Relaxed structures from a DFT study of the gas-phase reaction Si(CH3)3(NHSi(CH3)3) + HOSiH2OSiH2OH → Si(CH3)3(OSiH2OSiH2OH) + Si(CH3)3(NH2); second reactant: a molecular model of a pair of neighbouring silanols, surface modeled: silica

They can include metastable forms and fragments. Learned potentials proposed many of the starting structures.

The products' complex (6 C, 25 H, 1 N, 3 O and 4 Si atoms, singlet), relaxed in ωB97X-D3(BJ):
39
pbc="F F F"
C 3.543 -0.728 2.101
H 4.166 -1.479 1.589
H 2.92 -1.248 2.845
H 4.22 -0.046 2.64
Si 2.48 0.214 0.891
C 1.379 1.433 1.774
H 0.739 1.991 1.073
H 1.989 2.169 2.322
H 0.725 0.918 2.494
C 3.555 1.112 -0.351
H 2.944 1.637 -1.104
H 4.189 1.863 0.148
H 4.218 0.412 -0.885
N 1.445 -0.986 0.128
H 0.817 -0.666 -0.603
Si -1.846 0.852 -1.397
C -0.49 2.044 -1.865
H 0.4 1.908 -1.232
H -0.827 3.087 -1.75
H -0.186 1.898 -2.913
C -3.3 1.02 -2.552
H -2.998 0.863 -3.6
H -4.085 0.285 -2.311
H -3.747 2.024 -2.473
C -2.382 1.077 0.371
H -2.711 2.113 0.554
H -1.565 0.842 1.07
H -3.221 0.405 0.609
O -0.518 -1.558 2.043
H 1.923 -1.813 -0.21
Si -1.615 -2.692 1.647
H -1.006 -4.05 1.615
H -2.71 -2.624 2.638
O -2.272 -2.434 0.157
Si -1.739 -2.197 -1.363
H -2.87 -2.463 -2.282
H -0.593 -3.098 -1.645
O -1.199 -0.672 -1.575
H 0.228 -1.412 1.408
